Relaxed crystal structures

BaHo2NiO5 (Immm), relaxed in PBE:
{"group": "Immm", "cell": {"a": 3.775, "b": 5.763, "c": 11.349}, "sites": [["Ba", "2a", 0, 0, 0], ["Ho", "4j", 0.5, 0, 0.298], ["Ni", "2c", 0.5, 0.5, 0], ["O", "2d", 0.5, 0, 0.5], ["O", "8l", 0, 0.2398, 0.3499]]}

HoNiO3 (Pnma), relaxed in PBE:
{"group": "Pbnm", "cell": {"a": 5.17, "b": 5.582, "c": 7.396}, "sites": [["Ho", "4c", 0.9777, 0.0796, 0.25], ["Ni", "4b", 0.5, 0, 0], ["O", "4c", 0.1063, 0.4683, 0.25], ["O", "8d", 0.6929, 0.3063, 0.0525]]}

NiO (P42/mmc), relaxed in PBE:
{"group": "P4_2/mmc", "cell": {"a": 2.83, "c": 5.009}, "sites": [["Ni", "2c", 0, 0.5, 0], ["O", "2e", 0, 0, 0.25]]}

NiO2 (Pnnm), relaxed in PBE:
{"group": "Pnnm", "cell": {"a": 4.399, "b": 4.222, "c": 2.877}, "sites": [["Ni", "2a", 0, 0, 0], ["O", "4g", 0.3521, 0.2585, 0]]}

Ni2O3 (R-3c), relaxed in PBE:
{"group": "R-3c", "cell": {"a": 4.883, "c": 13.28}, "sites": [["Ni", "12c", 0, 0, 0.3482], ["O", "18e", 0.3049, 0, 0.25]]}

Ni2O3 (Pbcn), relaxed in PBE:
{"group": "Pbcn", "cell": {"a": 7.045, "b": 4.988, "c": 5.06}, "sites": [["Ni", "8d", 0.1065, 0.7494, 0.0316], ["O", "8d", 0.8478, 0.6112, 0.1081], ["O", "4c", 0, 0.0541, 0.25]]}

Ni3O5 (C2/c), relaxed in PBE:
{"group": "C2/c", "cell": {"a": 9.357, "b": 4.89, "c": 6.987, "beta": 111.96}, "sites": [["Ni", "4a", 0, 0, 0], ["Ni", "8f", 0.1255, 0.4887, 0.2138], ["O", "4e", 0, 0.8021, 0.25], ["O", "8f", 0.9172, 0.3399, 0.0541], ["O", "8f", 0.1922, 0.1618, 0.139]]}

Ni3O4 (Fd-3m), relaxed in PBE:
{"group": "Fd-3m", "origin": 2, "cell": {"a": 8.161}, "sites": [["Ni", "8a", 0.125, 0.125, 0.125], ["Ni", "16d", 0.5, 0.5, 0.5], ["O", "32e", 0.26, 0.26, 0.26]]}
